Relaxed structures: Fd-3m MgRh2O4(110) on Fm-3m MgO(100)

1 cell of MgRh2O4(110) on 6 of MgO(100), with [1-10] along [011]; the film is strained by +4.1% and −1.8% in the plane and −1.4% along its normal. The learned potential PET-MAD placed the film on the substrate, for up to three pairs of terminations. DFT then relaxed up to 6 Å on each side of the interface, with the rest of the substrate held and the rest of the film rigid, and the same atoms of each slab alone.

The interface (70 Mg, 118 O and 32 Rh atoms), relaxed in r2SCAN+rVV10:
220
Lattice="5.9181 0 0 0 8.8772 0 0 0 56" pbc="T T F"
O 1.477 1.479 6.835
O 4.436 1.479 6.835
O 1.477 4.438 6.835
O 4.436 4.438 6.835
O 1.477 7.397 6.835
O 4.436 7.397 6.835
Mg 2.956 0 6.851
Mg 5.915 0 6.851
Mg 2.956 2.959 6.851
Mg 5.915 2.959 6.851
Mg 2.956 5.918 6.851
Mg 5.915 5.918 6.851
Mg 1.477 1.479 8.94
Mg 4.436 1.479 8.94
Mg 1.477 4.439 8.94
Mg 4.436 4.439 8.94
Mg 1.477 7.397 8.94
Mg 4.436 7.397 8.94
O 2.956 -0.001 8.959
O 5.915 -0.001 8.959
O 2.956 2.958 8.959
O 5.915 2.958 8.959
O 2.956 5.918 8.959
O 5.915 5.918 8.959
Mg 2.957 0 11.034
Mg 5.916 0 11.034
Mg 2.957 2.959 11.034
Mg 5.916 2.959 11.034
Mg 2.957 5.918 11.034
Mg 5.916 5.918 11.034
O 1.478 1.479 11.052
O 4.437 1.479 11.052
O 1.478 4.438 11.052
O 4.437 4.438 11.052
O 1.478 7.397 11.052
O 4.437 7.397 11.052
O 0 0 13.134
O 2.959 0 13.134
Mg 1.48 1.48 13.134
Mg 4.439 1.48 13.134
O 0 2.959 13.134
O 2.959 2.959 13.134
Mg 1.48 4.439 13.134
Mg 4.439 4.439 13.134
O 0 5.918 13.134
O 2.959 5.918 13.134
Mg 1.48 7.398 13.134
Mg 4.439 7.398 13.134
Mg 0 0 15.227
Mg 2.959 0 15.227
O 1.48 1.48 15.227
O 4.439 1.48 15.227
Mg 0 2.959 15.227
Mg 2.959 2.959 15.227
O 1.48 4.439 15.227
O 4.439 4.439 15.227
Mg 0 5.918 15.227
Mg 2.959 5.918 15.227
O 1.48 7.398 15.227
O 4.439 7.398 15.227
O 0 0 17.319
O 2.959 0 17.319
Mg 1.48 1.48 17.319
Mg 4.439 1.48 17.319
O 0 2.959 17.319
O 2.959 2.959 17.319
Mg 1.48 4.439 17.319
Mg 4.439 4.439 17.319
O 0 5.918 17.319
O 2.959 5.918 17.319
Mg 1.48 7.398 17.319
Mg 4.439 7.398 17.319
O 1.481 1.474 19.408
O 4.434 1.476 19.413
Mg 0.002 2.962 19.417
Mg 2.953 2.963 19.408
O 1.479 4.449 19.422
O 4.435 4.449 19.421
Mg 0.002 5.923 19.426
Mg 2.953 5.926 19.429
O 1.478 7.396 19.425
O 4.437 7.395 19.431
Mg 0.001 8.873 19.417
Mg 2.955 8.868 19.42
O 0.004 0.004 21.506
Mg 1.49 1.484 21.497
Mg 4.423 1.483 21.49
O 0.01 2.953 21.489
O 2.94 2.958 21.477
Mg 1.484 4.443 21.54
Mg 4.421 4.442 21.506
O 0.01 5.925 21.547
O 2.952 8.861 21.539
O 2.941 5.942 21.578
Mg 1.477 7.396 21.559
Mg 4.436 7.4 21.552
Mg 5.911 0.131 23.543
O 4.42 4.376 23.5
O 1.5 1.503 23.615
O 4.42 1.493 23.569
Mg 2.991 2.942 23.559
Mg 5.863 2.93 23.566
Mg 5.844 5.838 23.631
Mg 2.971 0.023 23.671
O 1.455 4.348 23.728
O 4.494 7.462 23.714
Mg 3.038 5.932 23.81
O 1.431 7.458 23.789
O 5.779 5.646 25.625
O 2.933 5.644 25.738
Rh 0.117 7.665 25.668
Mg 1.415 4.527 25.765
Rh 1.283 0.95 26.843
O 1.512 7.926 26.929
O 1.364 3.055 27.01
Rh 4.339 5.585 26.985
O 4.66 7.542 27.042
O 4.344 3.574 27.12
O 0.03 1.222 28.389
Rh 2.872 3.296 28.417
Rh 5.832 3.284 28.423
Mg 1.388 6.636 28.433
Mg 4.363 8.874 28.423
O 2.864 1.27 28.482
O 5.801 5.32 28.464
O 2.919 5.372 28.471
O 1.393 3.12 29.849
O 4.34 3.476 29.837
Rh 1.409 1.081 29.884
Rh 4.357 5.53 29.907
O 4.351 7.595 29.988
O 1.397 7.898 29.98
O 2.799 0.938 31.385
O 5.904 0.937 31.385
Mg 4.354 2.198 31.386
Mg 1.394 4.415 31.384
O 2.945 5.679 31.386
O 5.763 5.679 31.386
Rh 2.874 7.749 31.384
Rh 5.836 7.744 31.384
O 4.353 7.596 32.797
O 1.396 7.896 32.801
Rh 1.394 1.086 32.874
O 1.395 3.156 32.945
O 4.354 3.46 32.942
Rh 4.353 5.529 32.871
O 2.804 1.24 34.359
O 5.904 1.24 34.359
Rh 2.877 3.306 34.358
Rh 5.833 3.31 34.358
O 2.945 5.375 34.359
O 5.758 5.376 34.359
Mg 1.395 6.637 34.36
Mg 4.353 8.853 34.358
Rh 1.394 1.091 35.845
O 1.394 3.158 35.77
O 4.355 3.458 35.775
Rh 4.353 5.525 35.848
O 4.354 7.595 35.919
O 1.395 7.899 35.915
O 2.799 0.938 37.333
O 5.904 0.937 37.333
Mg 4.354 2.198 37.334
Mg 1.394 4.415 37.331
O 2.945 5.679 37.333
O 5.763 5.679 37.333
Rh 2.874 7.749 37.332
Rh 5.836 7.744 37.332
O 4.353 7.596 38.744
O 1.396 7.896 38.748
Rh 1.394 1.086 38.822
Rh 4.353 5.529 38.819
O 1.395 3.156 38.893
O 4.354 3.46 38.889
O 2.804 1.24 40.307
O 5.904 1.24 40.307
Rh 2.877 3.306 40.306
Rh 5.833 3.31 40.306
O 2.945 5.375 40.307
O 5.758 5.376 40.307
Mg 1.395 6.637 40.308
Mg 4.353 8.853 40.305
O 1.394 3.158 41.718
O 4.355 3.458 41.722
Rh 1.394 1.091 41.793
Rh 4.353 5.525 41.795
O 4.354 7.595 41.867
O 1.395 7.899 41.863
O 2.799 0.938 43.281
O 5.904 0.937 43.281
Mg 4.354 2.198 43.282
Mg 1.394 4.415 43.279
O 2.945 5.679 43.281
O 5.763 5.679 43.281
Rh 2.874 7.749 43.279
Rh 5.836 7.744 43.279
O 4.347 7.59 44.652
O 1.392 7.894 44.709
Rh 1.41 1.093 44.776
O 1.39 3.152 44.839
O 4.326 3.478 44.813
Rh 4.36 5.525 44.754
Mg 4.372 0.037 46.106
O 0.034 1.223 46.249
O 2.814 1.341 46.236
Rh 5.831 3.284 46.247
O 5.833 5.301 46.18
Rh 2.847 3.367 46.277
O 3.013 5.446 46.312
Mg 1.358 6.827 46.494
O 5.254 7.454 47.416
O 1.334 3.076 47.616
O 4.338 3.629 47.647
Rh 4.522 5.737 47.624
O 2.313 8.002 47.749
Rh 1.467 1.019 47.806
Rh 4.093 8.522 48.545
Mg 4.47 2.222 48.899
O 5.733 0.792 48.999
O 2.924 1.113 49.187

The strained slab of Fd-3m MgRh2O4(110) alone (16 Mg, 64 O and 32 Rh atoms), relaxed in r2SCAN+rVV10:
112
Lattice="5.9181 0 0 0 8.8772 0 0 0 38.4" pbc="T T F"
O 5.86 5.522 7.378
O 2.752 5.819 7.548
Mg 1.482 4.359 7.57
Rh 1.135 6.97 7.965
Rh 4.396 5.623 8.705
O 5.268 7.509 8.779
O 1.341 3.003 8.875
O 4.247 3.582 8.906
Rh 1.523 0.87 8.965
O 2.317 8.059 9.083
Mg 4.292 8.691 10.064
O 5.906 1.219 10.225
Rh 5.763 3.284 10.246
Rh 2.834 3.363 10.273
O 5.726 5.307 10.277
O 2.966 5.427 10.273
O 2.862 1.349 10.378
Mg 1.377 6.609 10.436
O 1.325 3.165 11.701
O 4.306 3.51 11.685
Rh 1.358 1.127 11.78
Rh 4.333 5.559 11.757
O 4.317 7.628 11.828
O 1.352 7.943 11.873
O 2.763 0.971 13.252
O 5.869 0.97 13.252
Mg 4.318 2.232 13.253
Mg 1.358 4.448 13.25
O 2.909 5.712 13.252
O 5.727 5.712 13.252
Rh 2.838 7.782 13.251
Rh 5.8 7.778 13.251
Rh 1.358 1.12 14.741
Rh 4.317 5.563 14.738
O 4.317 7.63 14.663
O 1.36 7.93 14.667
O 1.359 3.189 14.812
O 4.318 3.493 14.808
Mg 4.317 0.009 16.224
O 2.768 1.274 16.226
O 5.868 1.274 16.226
Rh 2.841 3.339 16.224
Rh 5.797 3.344 16.224
O 2.91 5.409 16.226
O 5.722 5.41 16.226
Mg 1.359 6.67 16.227
O 1.358 3.191 17.637
O 4.319 3.491 17.641
Rh 1.358 1.124 17.712
Rh 4.317 5.558 17.714
O 4.318 7.628 17.785
O 1.359 7.932 17.782
O 2.763 0.971 19.2
O 5.869 0.97 19.2
Mg 4.318 2.232 19.201
Mg 1.358 4.448 19.198
O 2.909 5.712 19.2
O 5.727 5.712 19.2
Rh 2.838 7.782 19.198
Rh 5.8 7.778 19.198
O 4.317 7.63 20.611
O 1.36 7.93 20.615
Rh 1.358 1.12 20.688
Rh 4.317 5.563 20.686
O 1.359 3.189 20.759
O 4.318 3.493 20.756
Mg 4.317 0.009 22.172
O 2.768 1.274 22.174
O 5.868 1.274 22.174
Rh 2.841 3.339 22.172
Rh 5.797 3.344 22.172
O 2.91 5.409 22.174
O 5.722 5.41 22.174
Mg 1.359 6.67 22.175
O 1.358 3.191 23.585
O 4.319 3.491 23.589
Rh 1.358 1.124 23.66
Rh 4.317 5.558 23.662
O 4.318 7.628 23.733
O 1.359 7.932 23.73
O 2.763 0.971 25.148
O 5.869 0.97 25.147
Mg 4.318 2.232 25.148
Mg 1.358 4.448 25.146
O 2.909 5.712 25.148
O 5.727 5.712 25.148
Rh 2.838 7.782 25.146
Rh 5.8 7.778 25.146
O 4.311 7.623 26.519
Rh 1.374 1.127 26.642
Rh 4.324 5.559 26.621
O 1.356 7.927 26.576
O 1.354 3.186 26.705
O 4.29 3.512 26.68
Mg 4.336 0.07 27.973
O 5.797 5.335 28.047
O 5.917 1.257 28.115
O 2.778 1.375 28.103
Rh 5.795 3.317 28.113
Rh 2.811 3.4 28.144
O 2.977 5.48 28.179
Mg 1.322 6.86 28.361
O 5.218 7.487 29.282
O 1.298 3.109 29.483
O 4.303 3.663 29.514
Rh 4.487 5.77 29.491
O 2.277 8.036 29.615
Rh 1.431 1.052 29.673
Rh 4.057 8.555 30.412
Mg 4.434 2.256 30.766
O 5.697 0.825 30.866
O 2.888 1.146 31.053

The interface (70 Mg, 118 O and 32 Rh atoms), relaxed in r2SCAN+rVV10:
220
Lattice="5.9181 0 0 0 8.8772 0 0 0 56" pbc="T T F"
Mg 2.956 0 6.967
Mg 5.915 0 6.967
O 1.477 1.479 6.951
O 4.436 1.479 6.951
Mg 2.956 2.959 6.967
Mg 5.915 2.959 6.967
O 1.477 4.438 6.951
O 4.436 4.438 6.951
Mg 2.956 5.918 6.967
Mg 5.915 5.918 6.967
O 1.477 7.397 6.951
O 4.436 7.397 6.951
O 2.956 -0.001 9.074
O 5.915 -0.001 9.074
Mg 1.477 1.479 9.055
Mg 4.436 1.479 9.055
O 2.956 2.958 9.074
O 5.915 2.958 9.074
Mg 1.477 4.439 9.055
Mg 4.436 4.439 9.055
O 2.956 5.918 9.074
O 5.915 5.918 9.074
Mg 1.477 7.397 9.055
Mg 4.436 7.397 9.055
Mg 2.957 0 11.15
Mg 5.916 0 11.15
Mg 2.957 2.959 11.15
Mg 5.916 2.959 11.15
Mg 2.957 5.918 11.15
Mg 5.916 5.918 11.15
O 1.478 1.479 11.167
O 4.437 1.479 11.167
O 1.478 4.438 11.167
O 4.437 4.438 11.167
O 1.478 7.397 11.167
O 4.437 7.397 11.167
O 0 0 13.25
O 2.959 0 13.25
Mg 1.48 1.48 13.25
Mg 4.439 1.48 13.25
O 0 2.959 13.25
O 2.959 2.959 13.25
Mg 1.48 4.439 13.25
Mg 4.439 4.439 13.25
O 0 5.918 13.25
O 2.959 5.918 13.25
Mg 1.48 7.398 13.25
Mg 4.439 7.398 13.25
Mg 0 0 15.342
Mg 2.959 0 15.342
O 1.48 1.48 15.342
O 4.439 1.48 15.342
Mg 0 2.959 15.342
Mg 2.959 2.959 15.342
O 1.48 4.439 15.342
O 4.439 4.439 15.342
Mg 0 5.918 15.342
Mg 2.959 5.918 15.342
O 1.48 7.398 15.342
O 4.439 7.398 15.342
O 0 0 17.434
O 2.959 0 17.434
Mg 1.48 1.48 17.434
Mg 4.439 1.48 17.434
O 0 2.959 17.434
O 2.959 2.959 17.434
Mg 1.48 4.439 17.434
Mg 4.439 4.439 17.434
O 0 5.918 17.434
O 2.959 5.918 17.434
Mg 1.48 7.398 17.434
Mg 4.439 7.398 17.434
Mg 2.959 0 19.53
Mg 5.918 0.004 19.521
O 1.481 1.492 19.533
O 4.439 1.492 19.526
Mg 0.002 2.966 19.539
Mg 2.957 2.961 19.539
O 1.48 4.436 19.546
O 4.433 4.434 19.541
Mg 2.956 5.913 19.534
Mg 5.914 5.904 19.539
O 1.475 7.385 19.525
O 4.437 7.386 19.529
O 0.001 0.009 21.566
O 2.961 0 21.596
Mg 1.489 1.468 21.64
Mg 4.446 1.464 21.615
Mg 4.411 4.438 21.647
Mg 1.454 7.408 21.597
Mg 4.45 7.407 21.621
O 0.001 2.992 21.673
O 2.965 2.966 21.68
Mg 1.492 4.435 21.679
O 2.954 5.904 21.654
O 5.895 5.871 21.669
O 4.506 1.42 23.641
O 1.414 7.449 23.587
Mg 0.021 2.886 23.721
Mg 2.923 6.124 23.725
O 4.447 7.428 23.692
Mg 0.003 8.866 23.715
Mg 2.966 8.856 23.707
O 1.484 1.441 23.751
Mg 5.891 5.978 23.811
Mg 3.038 2.747 23.869
O 1.437 4.421 23.903
O 4.346 4.475 24.055
Rh 2.688 4.523 25.661
O 2.482 6.561 25.736
O 3.367 2.609 25.919
O 1.04 4.611 26.93
Mg 2.52 1.24 27.048
Mg 5.094 3.368 26.962
Rh 0.934 6.802 27.037
Rh 3.944 6.859 27.108
O 0.949 8.809 27.145
O 4.015 8.801 27.071
O 3.869 4.823 27.239
Rh 5.39 0.157 28.455
Rh 2.355 4.555 28.535
O 2.405 6.579 28.452
O 5.434 6.997 28.477
O 5.319 2.204 28.556
O 2.328 2.514 28.619
O 3.924 0.286 29.946
O 0.811 0.297 30.022
Rh 3.826 2.348 29.986
Rh 0.861 2.353 29.997
O 0.919 4.405 29.993
O 3.749 4.417 30.024
Mg 5.309 5.674 29.991
Mg 2.356 7.922 29.988
O 5.293 2.199 31.398
O 2.337 2.499 31.402
Rh 5.293 0.132 31.473
Rh 2.334 4.566 31.475
O 2.336 6.635 31.547
O 5.295 6.939 31.543
Mg 2.336 1.239 32.962
Mg 5.294 3.456 32.959
O 0.927 4.72 32.961
O 3.744 4.72 32.961
Rh 0.855 6.79 32.959
Rh 3.817 6.785 32.959
O 0.78 8.856 32.961
O 3.886 8.855 32.961
Rh 5.293 0.127 34.449
Rh 2.334 4.57 34.447
O 2.334 6.637 34.372
O 5.296 6.937 34.376
O 5.295 2.197 34.52
O 2.336 2.501 34.517
O 0.785 0.281 35.935
O 3.886 0.281 35.935
Rh 0.858 2.347 35.933
Rh 3.814 2.351 35.933
O 0.927 4.416 35.934
O 3.739 4.417 35.935
Mg 5.295 5.678 35.935
Mg 2.335 7.894 35.933
O 5.293 2.199 37.346
O 2.337 2.499 37.35
Rh 5.293 0.132 37.421
Rh 2.334 4.566 37.423
O 2.336 6.635 37.494
O 5.295 6.939 37.491
Mg 2.336 1.239 38.909
Mg 5.294 3.456 38.907
O 0.927 4.72 38.909
O 3.744 4.72 38.909
Rh 0.855 6.79 38.907
Rh 3.817 6.785 38.907
O 0.78 8.856 38.908
O 3.886 8.855 38.908
O 2.334 6.637 40.32
O 5.296 6.937 40.324
Rh 5.293 0.127 40.397
Rh 2.334 4.57 40.394
O 5.295 2.197 40.468
O 2.336 2.501 40.465
O 0.785 0.281 41.882
O 3.886 0.281 41.882
Rh 0.858 2.347 41.881
Rh 3.814 2.351 41.881
O 0.927 4.416 41.882
O 3.739 4.417 41.882
Mg 5.295 5.678 41.883
Mg 2.335 7.894 41.881
O 5.293 2.199 43.293
O 2.337 2.499 43.297
Rh 5.293 0.132 43.368
Rh 2.334 4.566 43.371
O 2.336 6.635 43.442
O 5.295 6.939 43.438
Mg 2.339 1.242 44.85
O 3.774 4.737 44.801
O 3.875 8.845 44.848
O 0.764 8.86 44.846
Mg 5.306 3.492 44.878
O 0.961 4.723 44.879
Rh 0.863 6.779 44.866
Rh 3.821 6.78 44.852
Rh 5.278 0.109 46.309
O 2.359 6.63 46.287
O 5.291 6.921 46.257
O 5.281 2.136 46.356
O 2.408 2.522 46.367
Rh 2.425 4.566 46.373
O 0.858 0.377 47.682
O 1.025 4.319 47.731
O 3.938 4.33 47.662
Rh 3.853 2.33 47.812
Rh 0.936 2.375 47.764
O 3.912 0.155 47.929
Mg 5.521 5.628 47.885
Mg 2.114 7.759 47.889
O 0.487 7.076 48.946
O 5.329 2.051 49.092
Rh 5.542 8.845 49.118

The strained slab of Fd-3m MgRh2O4(110) alone (16 Mg, 64 O and 32 Rh atoms), relaxed in r2SCAN+rVV10:
112
Lattice="5.9181 0 0 0 8.8772 0 0 0 38.4" pbc="T T F"
Rh 2.59 4.395 7.526
O 2.369 6.482 7.495
O 3.472 2.631 7.675
Mg 5.093 3.328 8.742
O 0.951 4.609 8.7
Mg 2.562 1.205 8.759
Rh 0.904 6.792 8.804
Rh 3.863 6.827 8.872
O 4.004 8.76 8.863
O 3.802 4.813 8.976
O 0.964 8.791 8.952
Rh 5.379 0.131 10.236
O 2.305 6.56 10.247
O 5.362 6.977 10.248
O 5.312 2.187 10.341
Rh 2.305 4.539 10.317
O 2.316 2.49 10.374
O 3.911 0.278 11.73
O 0.795 0.29 11.807
Rh 0.85 2.336 11.774
Rh 3.812 2.336 11.758
O 0.897 4.394 11.779
O 3.72 4.412 11.777
Mg 5.287 5.677 11.774
Mg 2.337 7.921 11.761
O 5.282 2.193 13.177
O 2.325 2.493 13.181
Rh 5.282 0.126 13.252
Rh 2.323 4.56 13.255
O 2.324 6.629 13.326
O 5.283 6.933 13.322
Mg 2.324 1.234 14.741
Mg 5.282 3.45 14.738
O 0.915 4.714 14.74
O 3.733 4.714 14.74
Rh 0.844 6.784 14.738
Rh 3.806 6.779 14.739
O 0.769 8.85 14.74
O 3.874 8.849 14.74
Rh 5.282 0.121 16.228
Rh 2.323 4.564 16.226
O 2.323 6.631 16.151
O 5.284 6.931 16.155
O 5.283 2.191 16.299
O 2.324 2.495 16.296
O 0.774 0.275 17.714
O 3.874 0.275 17.714
Rh 0.847 2.341 17.712
Rh 3.803 2.345 17.712
O 0.915 4.41 17.714
O 3.728 4.411 17.714
Mg 5.283 5.672 17.715
Mg 2.323 7.888 17.712
O 5.282 2.193 19.125
O 2.325 2.493 19.129
Rh 5.282 0.126 19.2
Rh 2.323 4.56 19.202
O 2.324 6.629 19.273
O 5.283 6.933 19.27
Mg 2.324 1.234 20.689
Mg 5.282 3.45 20.686
O 0.915 4.714 20.688
O 3.733 4.714 20.688
Rh 0.844 6.784 20.686
Rh 3.806 6.779 20.686
O 0.769 8.85 20.688
O 3.874 8.849 20.688
O 2.323 6.631 22.099
O 5.284 6.931 22.103
Rh 5.282 0.121 22.176
O 5.283 2.191 22.247
O 2.324 2.495 22.244
Rh 2.323 4.564 22.174
O 0.774 0.275 23.662
O 3.874 0.275 23.662
Rh 0.847 2.341 23.66
Rh 3.803 2.345 23.66
O 0.915 4.41 23.661
O 3.728 4.411 23.662
Mg 5.283 5.672 23.662
Mg 2.323 7.888 23.66
Rh 5.282 0.126 25.148
O 5.282 2.193 25.073
O 2.325 2.493 25.077
Rh 2.323 4.56 25.15
O 2.324 6.629 25.221
O 5.283 6.933 25.218
Mg 2.328 1.237 26.629
O 3.762 4.731 26.581
Rh 0.852 6.773 26.645
Rh 3.81 6.774 26.631
O 3.863 8.839 26.628
O 0.753 8.854 26.625
Mg 5.294 3.486 26.658
O 0.949 4.717 26.659
O 5.28 6.916 28.036
Rh 5.267 0.103 28.089
O 5.269 2.131 28.135
O 2.396 2.516 28.147
O 2.348 6.625 28.066
Rh 2.413 4.56 28.152
O 3.926 4.324 29.441
O 0.847 0.371 29.461
Rh 0.924 2.369 29.543
O 1.013 4.313 29.51
Rh 3.841 2.325 29.591
O 3.901 0.149 29.708
Mg 5.509 5.622 29.664
Mg 2.103 7.753 29.669
O 0.476 7.07 30.725
O 5.318 2.045 30.871
Rh 5.531 8.839 30.898

The interface (70 Mg, 118 O and 32 Rh atoms), relaxed in r2SCAN+rVV10:
220
Lattice="5.9181 0 0 0 8.8772 0 0 0 56" pbc="T T F"
Mg 2.956 0 6.807
Mg 5.915 0 6.807
O 1.477 1.479 6.791
O 4.436 1.479 6.791
Mg 2.956 2.959 6.807
Mg 5.915 2.959 6.807
O 1.477 4.438 6.791
O 4.436 4.438 6.791
Mg 2.956 5.918 6.807
Mg 5.915 5.918 6.807
O 1.477 7.397 6.791
O 4.436 7.397 6.791
O 2.956 -0.001 8.914
O 5.915 -0.001 8.914
Mg 1.477 1.479 8.895
Mg 4.436 1.479 8.895
O 2.956 2.958 8.914
O 5.915 2.958 8.914
Mg 1.477 4.439 8.895
Mg 4.436 4.439 8.895
O 2.956 5.918 8.914
O 5.915 5.918 8.914
Mg 1.477 7.397 8.895
Mg 4.436 7.397 8.895
Mg 2.957 0 10.99
Mg 5.916 0 10.99
O 1.478 1.479 11.007
O 4.437 1.479 11.007
Mg 2.957 2.959 10.99
Mg 5.916 2.959 10.99
O 1.478 4.438 11.007
O 4.437 4.438 11.007
Mg 2.957 5.918 10.99
Mg 5.916 5.918 10.99
O 1.478 7.397 11.007
O 4.437 7.397 11.007
O 0 0 13.09
O 2.959 0 13.09
Mg 1.48 1.48 13.09
Mg 4.439 1.48 13.09
O 0 2.959 13.09
O 2.959 2.959 13.09
Mg 1.48 4.439 13.09
Mg 4.439 4.439 13.09
O 0 5.918 13.09
O 2.959 5.918 13.09
Mg 1.48 7.398 13.09
Mg 4.439 7.398 13.09
Mg 0 0 15.182
Mg 2.959 0 15.182
O 1.48 1.48 15.182
O 4.439 1.48 15.182
Mg 0 2.959 15.182
Mg 2.959 2.959 15.182
O 1.48 4.439 15.182
O 4.439 4.439 15.182
Mg 0 5.918 15.182
Mg 2.959 5.918 15.182
O 1.48 7.398 15.182
O 4.439 7.398 15.182
O 0 0 17.275
O 2.959 0 17.275
Mg 1.48 1.48 17.275
Mg 4.439 1.48 17.275
O 0 2.959 17.275
O 2.959 2.959 17.275
Mg 1.48 4.439 17.275
Mg 4.439 4.439 17.275
O 0 5.918 17.275
O 2.959 5.918 17.275
Mg 1.48 7.398 17.275
Mg 4.439 7.398 17.275
O 1.48 1.469 19.383
O 4.439 1.469 19.383
Mg 2.959 2.949 19.377
Mg 0 2.954 19.374
O 1.482 4.431 19.366
O 4.436 4.431 19.366
Mg 0 5.928 19.378
Mg 2.959 5.932 19.369
O 1.481 7.416 19.379
O 4.438 7.416 19.379
Mg 0 8.873 19.382
Mg 2.959 8.875 19.382
Mg 1.501 4.463 21.438
Mg 4.418 4.463 21.438
O 0 5.94 21.439
O 2.959 5.95 21.427
O 0 0.016 21.534
Mg 1.481 1.49 21.482
Mg 4.437 1.49 21.482
O 0 2.921 21.473
O 2.959 2.903 21.494
Mg 1.481 7.365 21.509
Mg 4.437 7.365 21.509
O 2.959 0.026 21.565
O 1.504 4.459 23.394
O 4.415 4.459 23.394
Mg 0 3.195 23.507
O 1.483 7.373 23.649
O 4.435 7.373 23.649
Mg 0 8.754 23.58
Mg 2.959 8.804 23.636
Mg 0 5.853 23.706
Mg 2.959 5.863 23.676
Mg 2.959 3.105 23.751
O 1.445 1.455 23.883
O 4.475 1.455 23.884
Rh 0.001 1.683 25.475
O 0.001 4.64 25.481
O 2.96 4.427 25.579
O 1.375 2.427 26.816
O 4.545 2.427 26.816
Rh 1.466 4.544 26.784
Rh 4.455 4.544 26.784
Mg 0.001 7.762 26.845
O 1.505 6.495 27
O 4.416 6.495 27
Mg 2.96 1.373 27.096
O 0.001 4.315 28.246
Rh 0.001 2.278 28.301
O 2.96 4.621 28.277
Rh 2.961 6.679 28.289
O 0.002 0.199 28.38
O 2.962 8.756 28.357
Rh 1.479 0.048 29.786
Rh 4.443 0.047 29.786
O 1.416 2.116 29.785
O 4.505 2.116 29.786
Mg 2.961 3.4 29.813
Mg 0.002 5.606 29.752
O 1.551 6.871 29.802
O 4.37 6.871 29.802
O 0.004 0.21 31.199
O 2.96 8.787 31.195
Rh 0.001 2.277 31.273
O 0.002 4.346 31.344
O 2.962 4.651 31.34
Rh 2.96 6.72 31.27
Mg 2.96 1.167 32.756
O 1.411 2.431 32.758
O 4.512 2.431 32.758
Rh 1.484 4.496 32.757
Rh 4.44 4.501 32.757
O 1.553 6.566 32.758
O 4.365 6.567 32.758
Mg 0.003 7.828 32.759
Rh 0.001 2.281 34.244
O 0.001 4.348 34.169
O 2.963 4.648 34.173
Rh 2.96 6.715 34.247
O 0.003 0.212 34.314
O 2.962 8.785 34.318
Rh 1.481 0.062 35.73
Rh 4.443 0.058 35.731
O 1.406 2.128 35.732
O 4.512 2.127 35.732
Mg 2.962 3.389 35.733
Mg 0.001 5.605 35.73
O 1.553 6.87 35.732
O 4.37 6.869 35.732
O 0.004 0.21 37.147
O 2.96 8.787 37.143
Rh 0.001 2.277 37.221
Rh 2.96 6.72 37.218
O 0.002 4.346 37.292
O 2.962 4.651 37.288
Mg 2.96 1.167 38.704
O 1.411 2.431 38.706
O 4.512 2.431 38.706
Rh 1.484 4.496 38.704
Rh 4.44 4.501 38.704
O 1.553 6.566 38.706
O 4.365 6.567 38.706
Mg 0.003 7.828 38.707
O 0.001 4.348 40.117
O 2.963 4.648 40.121
Rh 0.001 2.281 40.192
Rh 2.96 6.715 40.194
O 0.003 0.212 40.262
O 2.962 8.785 40.265
Rh 1.481 0.062 41.678
Rh 4.443 0.058 41.678
O 1.406 2.128 41.68
O 4.512 2.127 41.68
Mg 2.962 3.389 41.681
Mg 0.001 5.605 41.678
O 1.553 6.87 41.68
O 4.37 6.869 41.68
O 0.004 0.21 43.095
O 2.96 8.787 43.091
Rh 0.001 2.277 43.168
O 0.002 4.346 43.239
O 2.962 4.651 43.236
Rh 2.96 6.72 43.166
Mg 2.96 1.114 44.615
Rh 1.482 4.501 44.642
Rh 4.439 4.503 44.641
Mg 0.001 7.863 44.626
O 1.452 2.439 44.653
O 4.47 2.439 44.65
O 1.547 6.579 44.68
O 4.372 6.579 44.68
Rh 5.917 2.242 46.144
O 0.001 4.326 46.068
O 2.961 4.664 46.067
O 0.001 0.188 46.198
Rh 2.961 6.729 46.17
O 2.96 8.794 46.203
Mg 2.954 2.959 46.998
Mg 5.917 5.842 47.263
O 1.403 2.043 47.515
O 4.506 2.04 47.507
Rh 1.455 0.072 47.679
Rh 4.462 0.072 47.678
O 1.601 6.817 47.687
O 4.318 6.819 47.688
O 5.916 8.839 48.897
O 2.956 8.8 49.003
Rh 2.956 6.886 49.216
